Relaxed structures from a DFT study of F on O's site in amorphous In-Ga-Zn oxide (In:Ga:Zn = 1:4:1)

They can include metastable forms and reference structures, such as a clean host or a free molecule. Learned potentials proposed many of the starting structures, and made any amorphous part.

A periodic cell (FGa48In12O101Zn12, charge +1), relaxed in r2SCAN:
174
Lattice="12.8856 0 0 0 12.8856 0 0 0 12.8856" pbc="T T T"
In 11.899 8.225 0.001
In 1.752 3.348 0.145
O 12.229 3.075 0.205
O 9.654 4.41 0.186
Ga 1.984 7.823 0.222
O 7.28 3.426 0.315
O 4.528 12.08 0.298
Ga 6.286 0.05 0.457
O 4.043 4.057 0.491
Ga 8.98 2.593 0.611
O 5.761 8.376 0.612
O 8.346 0.781 0.793
Ga 1.786 10.761 0.893
O 3.578 6.654 1.043
O 2.866 9.246 1.005
Ga 11.425 11.66 0.968
O 5.396 1.544 1.101
O 12.358 0.368 1.169
O 12.775 10.352 1.16
Ga 10.248 6.024 1.261
O 0.609 7.493 1.405
O 8.164 9.015 1.354
Ga 7.384 7.284 1.646
Zn 6.422 9.997 1.674
O 1.591 4.579 1.84
O 10.835 7.943 1.814
O 6.871 11.791 1.791
In 3.732 0.563 1.925
Ga 4.372 8.135 1.879
O 9.897 11.271 1.873
O 2.115 1.958 1.972
O 2.055 12.164 2.012
O 10.076 2.38 2.119
Ga 11.666 3.272 2.051
Zn 3.56 5.075 2.176
O 11.59 5.094 2.181
Ga 8.549 12.473 2.195
O 8.723 6.081 2.379
Ga 0.759 0.674 2.49
O 5.909 6.867 2.725
Zn 9.711 9.433 2.718
Zn 0.407 5.953 2.762
In 12.683 9.028 2.905
O 4.979 9.534 2.875
O 12.849 2.414 3.235
Ga 1.66 3.37 3.314
O 6.202 3.854 3.799
O 3.5 3.958 3.768
O 8.463 0.243 3.896
O 4.212 1.167 3.879
Zn 9.779 1.732 3.941
O 3.029 6.917 3.915
O 8.682 8.365 3.987
O 1.497 9.807 4.016
O 11.234 10.028 3.98
Ga 9.211 6.656 4.057
O 0.224 7.414 4.189
O 0.802 0.141 4.305
Ga 4.954 2.741 4.508
O 1.134 4.793 4.474
Ga 6.065 6.68 4.525
O 9.276 3.414 4.823
Ga 2.031 8.186 4.818
In 4.887 10.038 4.819
Ga 1.724 11.501 4.849
O 3.556 11.645 4.825
Ga 7.571 3.945 4.904
O 11.065 0.833 5.009
Ga 3.016 5.362 4.994
O 10.647 6.075 4.988
O 7.746 5.908 5.113
Ga 4.759 0.11 5.387
Ga 12.769 1.538 5.378
O 6.21 8.348 5.447
O 6.127 11.615 5.413
Ga 7.86 12.19 5.363
O 6.102 1.45 5.599
O 4.83 5.91 5.722
Ga 12.091 7.186 5.702
Zn 8.075 8.959 5.728
Ga 10.785 10.349 5.709
O 8.91 10.683 5.658
O 11.925 3.308 5.823
O 1.506 2.513 5.913
Ga 10.477 4.386 5.888
O 3.587 8.853 5.934
O 4.265 3.33 6.26
Ga 0.606 4.245 6.301
O 11.253 8.649 6.487
O 1.223 7.979 6.575
O 1.307 11.228 6.643
O 7.083 3.867 6.721
O 2.322 5.153 6.753
O 8.375 0.287 6.937
In 10.5 0.459 6.94
O 12.486 5.836 6.872
O 3.762 0.648 6.992
Ga 2.94 2.311 7.038
Ga 5.384 4.602 7.067
Ga 8.191 5.965 7.081
O 11.219 11.419 7.125
Zn 6.974 1.965 7.195
O 8.691 7.744 7.152
In 5.135 7.803 7.189
O 12.589 0.951 7.332
O 9.615 4.89 7.452
In 2.318 9.652 7.454
Ga 1.889 6.652 7.698
O 6.454 6.203 7.774
Ga 10.303 8.175 7.989
O 4.032 10.874 7.96
Zn 0.09 11.913 8.038
O 0.116 3.841 8.288
O 10.345 2.018 8.44
O 3.471 7.419 8.358
O 6.353 9.168 8.45
Ga 3.339 12.505 8.44
Ga 12.181 2.268 8.589
Ga 12.095 5.446 8.726
Ga 8.063 12.767 8.736
O 2.778 2.422 8.948
O 5.148 4.303 8.888
O 9.523 9.514 9.011
O 6.38 12.16 8.997
O 11.058 6.959 9.111
Ga 5.435 10.614 9.101
O 7.376 1.654 9.151
O 0.921 6.289 9.23
O 1.683 12.672 9.173
Ga 7.882 8.755 9.434
O 2.061 9.488 9.48
O 12.466 10.91 9.806
In 9.283 2.987 9.88
In 6.475 5.701 9.861
O 8.154 7.021 9.888
O 9.332 12.368 9.921
Ga 4.033 3.338 9.972
Zn 3.4 8.31 10.129
O 4.171 0.003 10.16
Ga 1.683 1.334 10.177
O 11.045 4.485 10.25
Ga 5.927 0.819 10.274
O 12.713 1.641 10.276
Zn 9.819 6.181 10.427
F 5.283 7.515 10.435
In 10.529 10.738 10.417
O 8.18 4.557 10.566
Ga 1.738 5.734 10.72
Ga 0.966 10.186 10.726
O 4.6 10.167 10.753
O 3.233 4.672 10.932
O 5.233 2.425 11.065
O 7.567 9.457 11.179
O 6.891 0.037 11.619
O 2.832 7.057 11.572
Ga 3.774 11.697 11.572
O 9.755 1.988 11.736
Zn 8.883 0.148 11.768
O 2.226 1.783 11.826
Zn 5.774 9.031 11.766
O 0.668 4.931 11.917
O 5.936 5.367 11.88
O 0.72 8.718 11.855
O 1.994 11.249 11.947
Ga 11.691 4.613 12.026
O 10.311 9.256 11.954
In 11.775 1.23 12.106
O 10.841 12.174 12.137
Ga 4.181 5.694 12.328
O 11.018 6.369 12.342
Ga 7.882 4.986 12.387
Ga 8.651 8.669 12.453
O 8.17 6.819 12.831
Ga 5.5 3.002 12.874

A periodic cell (FGa48In12O101Zn12, charge +1), relaxed in HSE06:
174
Lattice="12.8856 0 0 0 12.8856 0 0 0 12.8856" pbc="T T T"
In 11.897 8.21 0.107
O 12.213 3.107 0.192
In 1.767 3.325 0.164
O 7.237 3.397 0.245
O 9.556 4.368 0.207
Ga 1.973 7.828 0.229
O 4.517 12.072 0.301
O 4.026 4.059 0.434
Ga 6.27 0.031 0.477
Ga 8.928 2.578 0.63
O 5.78 8.412 0.593
O 8.298 0.784 0.817
Ga 1.784 10.762 0.904
O 3.63 6.654 1.028
O 2.872 9.248 1
Ga 11.437 11.683 0.993
O 5.364 1.528 1.088
O 12.366 0.399 1.168
O 12.797 10.399 1.199
Ga 10.245 5.804 1.287
O 8.202 8.996 1.326
O 0.65 7.484 1.44
Ga 7.427 7.282 1.628
Zn 6.474 9.976 1.69
O 1.581 4.57 1.83
Ga 4.386 8.17 1.825
O 6.871 11.784 1.812
In 3.725 0.556 1.934
O 9.899 11.333 1.894
O 2.117 1.953 1.968
O 10.953 8.131 1.963
O 2.061 12.173 2.012
O 10.071 2.351 2.111
Ga 11.677 3.22 2.054
Zn 3.549 5.074 2.146
Ga 8.531 12.498 2.226
O 11.559 5.018 2.327
O 8.793 6.137 2.391
Ga 0.765 0.669 2.506
O 5.964 6.873 2.701
Zn 9.737 9.508 2.748
Zn 0.389 5.966 2.773
O 5.007 9.514 2.879
In 12.655 9.078 2.965
O 12.867 2.398 3.243
Ga 1.664 3.376 3.306
O 3.507 3.956 3.739
O 6.239 3.785 3.762
O 8.449 0.267 3.923
O 4.22 1.149 3.874
O 3.024 6.924 3.929
Zn 9.768 1.762 3.962
O 8.693 8.422 3.998
O 1.496 9.82 4.035
O 11.263 10.164 4.041
Ga 9.252 6.728 4.064
O 0.227 7.439 4.213
O 0.789 0.143 4.322
Ga 4.971 2.719 4.492
O 1.148 4.787 4.469
Ga 6.068 6.721 4.498
O 9.29 3.464 4.822
Ga 2.025 8.191 4.815
In 4.856 10.046 4.8
O 3.532 11.645 4.845
Ga 7.582 3.981 4.877
Ga 1.7 11.505 4.878
O 11.052 0.875 5.047
Ga 3.026 5.359 4.97
O 10.641 6.137 5.047
O 7.749 5.942 5.084
Ga 4.74 0.1 5.398
Ga 12.76 1.556 5.402
O 6.194 8.365 5.439
O 6.109 11.604 5.409
Ga 7.829 12.216 5.38
O 6.087 1.417 5.613
O 4.847 5.895 5.665
Ga 12.118 7.22 5.735
Zn 8.051 9.01 5.721
Ga 10.775 10.409 5.749
O 8.894 10.727 5.701
O 11.913 3.348 5.845
O 1.492 2.517 5.922
Ga 10.47 4.434 5.908
O 3.582 8.873 5.943
O 4.257 3.318 6.223
Ga 0.614 4.256 6.293
O 11.263 8.691 6.493
O 1.231 7.996 6.583
O 7.075 3.852 6.675
O 2.341 5.165 6.733
O 1.282 11.229 6.668
O 12.529 5.856 6.88
O 8.366 0.295 6.968
In 10.49 0.498 6.965
O 3.742 0.646 7
Ga 2.937 2.313 7.025
Ga 5.384 4.59 7.012
Ga 8.15 6.03 7.034
Zn 6.994 1.965 7.179
In 5.12 7.814 7.166
O 8.67 7.797 7.153
O 11.185 11.466 7.18
O 12.56 0.992 7.364
O 9.555 4.956 7.452
In 2.302 9.662 7.462
O 6.409 6.197 7.723
Ga 1.911 6.659 7.675
Ga 10.308 8.202 7.972
O 3.998 10.881 7.983
Zn 0.071 11.937 8.068
O 0.144 3.85 8.288
O 3.479 7.431 8.345
O 6.333 9.166 8.438
O 10.32 2.048 8.468
Ga 3.318 12.516 8.454
Ga 12.153 2.316 8.618
Ga 12.184 5.476 8.742
Ga 8.058 12.705 8.746
O 5.198 4.222 8.829
O 2.78 2.427 8.932
O 11.051 6.941 9.044
O 9.523 9.492 9.035
O 6.371 12.136 9.011
Ga 5.41 10.601 9.097
O 7.379 1.605 9.175
O 0.971 6.312 9.23
O 1.668 12.704 9.182
Ga 7.876 8.715 9.389
O 2.03 9.476 9.483
In 6.415 5.663 9.811
O 8.077 6.957 9.782
O 12.454 10.907 9.845
In 9.125 2.785 9.927
Ga 4.051 3.321 9.943
Zn 9.662 5.88 9.918
O 9.313 12.327 9.949
Zn 3.392 8.317 10.123
Ga 1.661 1.369 10.167
O 11.128 4.526 10.236
O 4.168 12.853 10.17
Ga 5.914 0.768 10.297
O 12.694 1.665 10.299
F 5.267 7.494 10.42
In 10.529 10.704 10.447
O 8.183 4.5 10.501
Ga 1.816 5.737 10.694
O 3.357 4.757 10.824
O 4.599 10.146 10.75
Ga 0.945 10.156 10.751
O 5.233 2.396 11.039
O 7.6 9.384 11.146
O 6.883 0.001 11.641
O 2.831 7.073 11.587
Ga 3.769 11.665 11.582
Zn 5.807 9.008 11.729
Zn 8.877 0.082 11.822
O 2.268 1.845 11.778
O 9.723 1.944 11.762
O 5.959 5.372 11.836
O 0.773 4.866 11.856
O 0.686 8.717 11.901
Ga 11.805 4.661 11.97
O 10.34 9.215 11.969
O 1.995 11.225 11.953
In 11.75 1.246 12.118
O 10.836 12.179 12.161
Ga 7.862 4.972 12.337
Ga 4.212 5.708 12.309
Ga 8.68 8.611 12.428
O 11.175 6.286 12.613
Ga 5.465 2.969 12.849
O 8.16 6.791 12.812

A periodic cell (FGa48In12O101Zn12, charge -1), relaxed in r2SCAN:
174
Lattice="12.8856 0 0 0 12.8856 0 0 0 12.8856" pbc="T T T"
Ga 5.694 2.887 0.047
In 1.635 3.34 0.002
O 7.471 3.282 0.115
In 12.013 8.304 0.055
O 9.807 4.391 0.208
Ga 2.086 7.717 0.204
O 12.209 3.063 0.316
O 4.502 12.151 0.28
O 6.681 5.867 0.42
Ga 6.3 12.85 0.434
O 4.449 4.149 0.462
Ga 9.131 2.529 0.554
O 5.713 8.496 0.57
O 8.521 0.714 0.759
Ga 1.808 10.727 0.867
Ga 11.437 11.634 0.934
O 3.733 6.678 1.007
O 2.894 9.227 0.966
O 5.518 1.473 1.192
O 12.804 10.339 1.163
O 12.319 0.341 1.26
O 8.189 8.751 1.258
Ga 10.479 6.13 1.441
O 0.74 7.503 1.462
Ga 7.278 7.104 1.627
O 1.697 4.556 1.724
Zn 6.558 9.896 1.69
O 6.963 11.709 1.717
O 9.898 11.184 1.814
In 3.756 0.544 1.944
O 2.134 1.93 1.915
O 10.977 8.034 1.932
Ga 4.378 8.226 1.879
O 2.081 12.126 2.008
Ga 11.675 3.272 2.136
Zn 3.666 5.016 2.054
O 10.053 2.443 2.186
Ga 8.61 12.441 2.176
O 8.818 6.141 2.317
O 11.655 5.077 2.42
Ga 0.788 0.636 2.481
Zn 9.73 9.407 2.719
Zn 0.528 5.972 2.766
O 5.84 7.023 2.82
O 5 9.655 2.852
In 12.71 9.048 2.952
Ga 1.711 3.372 3.221
O 0.02 2.4 3.276
O 3.516 3.97 3.713
O 6.217 3.776 3.807
O 8.428 0.228 3.866
O 4.165 1.164 3.898
O 2.966 6.952 3.94
Zn 9.65 1.8 3.965
O 8.666 8.415 3.981
O 1.515 9.803 4.038
O 11.257 10.107 3.99
Ga 9.092 6.671 4.089
O 0.196 7.428 4.248
O 0.788 0.129 4.299
O 1.139 4.785 4.393
Ga 4.938 2.728 4.527
Ga 6.002 6.723 4.584
In 4.856 10.028 4.818
O 3.523 11.636 4.842
O 11.014 0.884 4.941
Ga 1.99 8.186 4.89
Ga 1.694 11.499 4.86
O 9.173 3.416 4.952
Ga 7.487 4.04 5.012
Ga 2.995 5.364 4.953
O 10.535 6.104 5.042
O 7.646 5.939 5.053
Ga 12.723 1.591 5.287
Ga 4.708 0.099 5.409
O 6.09 11.61 5.415
Ga 7.808 12.207 5.352
O 6.17 8.381 5.503
O 6.05 1.416 5.631
O 8.882 10.716 5.641
O 4.761 5.9 5.719
Ga 11.984 7.189 5.687
Zn 8.029 8.998 5.714
Ga 10.76 10.396 5.698
O 11.833 3.388 5.809
O 1.425 2.552 5.902
Ga 10.349 4.436 5.981
O 3.571 8.874 5.982
O 4.183 3.33 6.243
Ga 0.532 4.295 6.25
O 11.262 8.711 6.481
O 1.212 8.031 6.649
O 1.241 11.206 6.631
O 2.235 5.16 6.7
O 6.962 3.845 6.791
O 8.334 0.298 6.925
In 10.448 0.504 6.869
O 12.451 5.902 6.897
O 3.664 0.656 6.962
Ga 2.851 2.321 7.021
Ga 5.284 4.604 7.109
O 8.729 7.794 7.075
O 11.15 11.463 7.132
O 12.529 0.981 7.244
Zn 6.942 1.965 7.21
In 5.089 7.823 7.242
In 2.307 9.694 7.491
O 9.518 4.923 7.574
Ga 8.148 6.133 7.629
Ga 1.813 6.627 7.702
O 6.267 6.159 7.852
O 4.021 10.946 7.946
Ga 10.315 8.246 7.976
Zn 0.036 11.935 8.003
O 10.218 2.1 8.335
O 0.026 3.882 8.271
O 3.432 7.304 8.355
O 6.381 9.266 8.351
Ga 12.058 2.319 8.458
Ga 3.314 12.565 8.461
Ga 8.073 12.803 8.742
Ga 12.056 5.486 8.788
O 2.676 2.307 8.945
O 4.918 4.25 8.906
O 6.366 12.227 8.975
O 11.018 7.018 9.127
O 9.513 9.509 9.053
Ga 5.434 10.664 9.067
O 7.383 1.678 9.172
O 1.633 12.591 9.161
O 0.922 6.229 9.273
Ga 7.843 8.739 9.382
O 8.034 6.901 9.453
O 2.186 9.513 9.523
O 12.493 10.803 9.73
In 9.241 3.067 9.884
O 9.339 12.357 9.912
Ga 3.939 3.221 10.028
Ga 1.482 1.293 10.091
O 12.527 1.565 10.069
In 6.146 5.673 10.07
Zn 3.272 8.095 10.133
O 4.123 0.126 10.157
Ga 5.949 0.834 10.28
O 10.912 4.6 10.287
F 5.268 7.839 10.307
Zn 9.699 6.287 10.415
In 10.575 10.755 10.418
O 7.992 4.55 10.592
Ga 1.01 10.187 10.712
Ga 1.732 5.55 10.759
O 4.718 10.391 10.765
O 5.22 2.386 11.119
O 2.819 4.102 11.122
O 7.625 9.367 11.133
O 2.76 6.895 11.534
Ga 3.752 11.778 11.545
O 6.938 0.056 11.619
Zn 8.989 0.193 11.739
O 9.891 2 11.687
O 0.494 4.829 11.829
Zn 5.792 9.19 11.758
O 1.476 1.478 11.921
O 0.81 8.754 11.875
O 2 11.277 11.938
O 10.424 9.377 12.032
In 12.033 1.223 12.108
Ga 11.555 4.61 12.099
O 8.857 6.799 12.099
O 10.983 12.201 12.089
Ga 8.12 5.021 12.445
Ga 8.785 8.606 12.376
Ga 4.917 5.807 12.515
O 11.368 6.365 12.707

A periodic cell (FGa48In12O101Zn12, charge -1), relaxed in HSE06:
174
Lattice="12.8856 0 0 0 12.8856 0 0 0 12.8856" pbc="T T T"
Ga 5.714 2.885 0.038
O 7.485 3.292 0.116
In 12.007 8.303 0.057
O 9.817 4.388 0.203
Ga 2.079 7.731 0.208
O 12.2 3.051 0.314
O 4.489 12.166 0.282
O 6.723 5.897 0.413
Ga 6.283 12.842 0.434
O 4.506 4.17 0.463
Ga 9.135 2.531 0.558
O 5.71 8.531 0.561
O 8.537 0.72 0.765
Ga 1.805 10.737 0.864
Ga 11.441 11.641 0.945
O 3.753 6.689 0.993
O 2.886 9.233 0.973
O 5.511 1.472 1.176
O 8.194 8.736 1.249
O 12.808 10.35 1.182
O 12.329 0.341 1.262
Ga 10.507 6.131 1.453
O 0.744 7.51 1.467
O 1.709 4.543 1.7
Ga 7.309 7.096 1.652
Zn 6.568 9.89 1.703
O 6.974 11.705 1.695
O 9.908 11.196 1.831
In 3.754 0.559 1.941
O 2.135 1.925 1.919
O 10.993 8.036 1.929
Ga 4.388 8.243 1.852
Zn 3.672 5.005 2.032
O 2.09 12.136 2
Ga 11.681 3.264 2.134
O 10.056 2.452 2.188
Ga 8.608 12.443 2.173
O 8.848 6.141 2.324
O 11.671 5.067 2.42
Ga 0.793 0.634 2.485
Zn 9.746 9.403 2.721
Zn 0.536 5.975 2.771
O 5.861 7.027 2.819
O 5.01 9.636 2.869
In 12.72 9.053 2.955
Ga 1.716 3.374 3.204
O 0.03 2.4 3.271
O 3.514 3.969 3.707
O 6.218 3.755 3.814
O 8.427 0.217 3.868
O 4.18 1.155 3.891
Zn 9.636 1.805 3.963
O 2.958 6.953 3.964
O 8.663 8.407 3.974
O 11.263 10.089 3.996
Ga 9.092 6.669 4.096
O 1.509 9.807 4.053
O 0.783 0.128 4.302
O 0.195 7.439 4.251
O 1.146 4.775 4.38
Ga 4.936 2.72 4.535
Ga 5.996 6.731 4.584
In 4.847 10.034 4.819
O 9.16 3.423 4.95
Ga 2.995 5.358 4.947
Ga 1.989 8.192 4.9
Ga 1.691 11.502 4.872
O 3.518 11.636 4.855
O 11.007 0.907 4.952
Ga 7.477 4.046 5.017
O 7.639 5.942 5.045
O 10.537 6.109 5.041
Ga 12.718 1.598 5.287
Ga 4.704 0.098 5.412
O 6.086 11.609 5.402
Ga 7.805 12.201 5.355
O 6.156 8.382 5.508
O 6.037 1.41 5.645
O 8.878 10.71 5.632
O 4.765 5.892 5.712
Ga 11.983 7.191 5.684
Zn 8.021 8.992 5.704
Ga 10.752 10.388 5.695
O 11.829 3.402 5.794
O 1.41 2.55 5.925
Ga 10.342 4.437 5.966
O 3.578 8.889 5.993
O 4.175 3.328 6.245
Ga 0.529 4.295 6.24
O 11.252 8.704 6.48
O 1.245 11.2 6.641
O 2.229 5.161 6.685
O 1.224 8.041 6.653
O 6.946 3.842 6.787
O 8.341 0.28 6.934
In 10.445 0.507 6.865
O 12.472 5.913 6.89
O 3.656 0.66 6.967
Ga 2.846 2.323 7.027
Ga 5.275 4.606 7.108
O 8.717 7.805 7.084
O 11.147 11.473 7.107
O 12.507 0.985 7.249
Zn 6.944 1.965 7.214
In 5.087 7.823 7.244
O 9.503 4.936 7.543
In 2.313 9.698 7.494
Ga 8.137 6.139 7.618
Ga 1.807 6.623 7.689
O 6.26 6.16 7.845
Ga 10.312 8.241 7.974
O 4.01 10.953 7.969
Zn 0.031 11.936 7.999
O 12.882 3.879 8.255
O 3.426 7.303 8.335
O 10.205 2.089 8.353
O 6.368 9.259 8.368
Ga 12.041 2.316 8.466
Ga 3.313 12.575 8.469
Ga 12.065 5.486 8.777
Ga 8.075 12.802 8.753
O 4.911 4.262 8.909
O 2.68 2.317 8.955
O 6.372 12.223 8.985
O 11.018 7.004 9.107
O 9.522 9.492 9.067
Ga 5.432 10.669 9.071
O 7.383 1.668 9.176
O 1.633 12.609 9.162
O 0.932 6.205 9.264
O 8.023 6.893 9.442
Ga 7.845 8.733 9.374
O 2.164 9.5 9.515
O 12.486 10.817 9.745
In 9.247 3.056 9.906
O 9.323 12.328 9.928
Ga 3.94 3.234 10.038
Ga 1.476 1.305 10.09
O 12.526 1.579 10.076
In 6.151 5.666 10.065
Zn 3.239 8.067 10.117
O 4.127 0.131 10.16
Ga 5.951 0.832 10.284
O 10.903 4.593 10.283
F 5.231 7.837 10.316
Zn 9.69 6.268 10.381
In 10.576 10.749 10.429
O 7.998 4.542 10.588
Ga 1.007 10.193 10.711
Ga 1.722 5.537 10.766
O 4.729 10.411 10.768
O 5.226 2.391 11.113
O 2.82 4.101 11.14
O 7.633 9.341 11.128
O 2.705 6.903 11.536
Ga 3.754 11.783 11.544
O 6.933 0.067 11.63
Zn 8.989 0.19 11.749
O 9.891 1.997 11.69
Zn 5.798 9.188 11.736
O 0.472 4.784 11.792
O 1.462 1.483 11.917
O 0.794 8.784 11.895
O 2.006 11.275 11.934
O 10.425 9.374 12.035
In 12.034 1.216 12.109
Ga 11.54 4.607 12.095
O 8.895 6.79 12.08
O 10.994 12.201 12.099
Ga 8.14 5.026 12.437
Ga 8.79 8.588 12.369
Ga 4.964 5.82 12.53
O 11.398 6.357 12.726
In 1.601 3.334 12.876
